Relaxed surfaces of KCoP2O7 (P21/c)

Miller indices refer to the conventional cell with roughly a = 7.3 Å, b = 9.9 Å, c = 8.2 Å, beta = 106.7°. A slab's termination, or an adsorbate's site, needn't be the most stable one. Unless it was free, the lattice is the bulk crystal's, which may come from another functional.

A (010) slab (8 Co, 8 K, 56 O and 16 P atoms, net moment 2 μB), relaxed in r2SCAN+U with the first 26 atoms held:
88
Lattice="8.0419 0 0 -3.854 14.0994 0 0 0 25.7982" pbc="T T F"
O 3.929 6.789 6.392
O -2.019 13.839 6.392
O 6.095 5.768 7.2
O 0.147 12.818 7.201
O 3.962 4.425 7.31
O -1.985 11.475 7.31
P 4.539 5.939 7.427
P -1.409 12.989 7.427
O 2.392 2.473 7.626
O 1.478 4.844 7.632
O 4.487 9.523 7.626
O 3.572 11.894 7.631
Co -0.311 5.265 7.816
Co 1.783 12.315 7.816
K 0.204 1.14 7.986
K 2.298 8.19 7.985
P 2.647 3.865 8.052
P 4.741 10.915 8.051
O -0.967 3.748 8.75
O 1.127 10.798 8.75
O 4.235 6.386 8.869
O -1.713 13.436 8.869
O -0.039 6.508 9.265
O 2.055 13.558 9.265
O 2.958 3.931 9.554
O -2.99 10.981 9.554
K 3.898 1.3 9.834
K -2.044 8.345 9.816
P 6.864 3.822 10.285
P 0.92 10.87 10.287
O 2.05 6.235 10.547
Co -2.15 12.431 10.543
O 4.145 13.293 10.536
Co 3.793 5.366 10.55
P 0.56 6.14 10.629
P 2.658 13.186 10.624
O 5.652 4.642 10.672
O -0.289 11.695 10.674
O 6.926 2.423 10.847
O 0.103 4.617 10.904
O 0.985 9.477 10.863
O 2.207 11.665 10.901
O 4.455 6.977 11.61
O -1.498 14.037 11.599
O -0.072 6.989 11.718
O 2.021 14.031 11.717
O 3.329 4.505 12.292
O 4.208 9.356 12.344
O -2.635 11.581 12.278
O 2.107 2.295 12.422
O -1.329 9.392 12.442
O 4.605 2.304 12.472
P 1.725 0.747 12.72
Co 6.49 1.579 12.656
P 3.82 7.824 12.693
Co 0.534 8.64 12.698
O 0.23 0.657 12.839
P 3.415 3.129 12.902
O 2.333 7.72 12.851
P -2.539 10.194 12.851
K 6.369 5.631 13.416
K 0.42 12.661 13.414
O 7.211 2.98 13.662
O 1.334 10.023 13.709
O 4.509 7.502 14.05
O 2.398 0.369 14.059
O 5.859 0.684 14.419
O 3.259 3.319 14.424
O -0.12 7.782 14.411
O -2.727 10.353 14.377
K 4.173 13.016 15.089
P -0.406 3.098 15.157
K 2.025 5.951 15.16
P 1.731 10.16 15.204
Co 2.558 1.812 15.371
Co 4.706 8.866 15.375
O 0.675 2.07 15.534
O -0.118 4.516 15.456
O 2.013 11.579 15.504
O 2.887 9.189 15.605
P 5.648 1.164 15.854
P -0.27 8.196 15.886
O 6.309 2.631 15.952
O 0.435 9.664 16.002
O 4.163 1.33 16.217
O -1.776 8.488 16.227
O 0.356 7.27 16.842
O 6.28 0.264 16.867
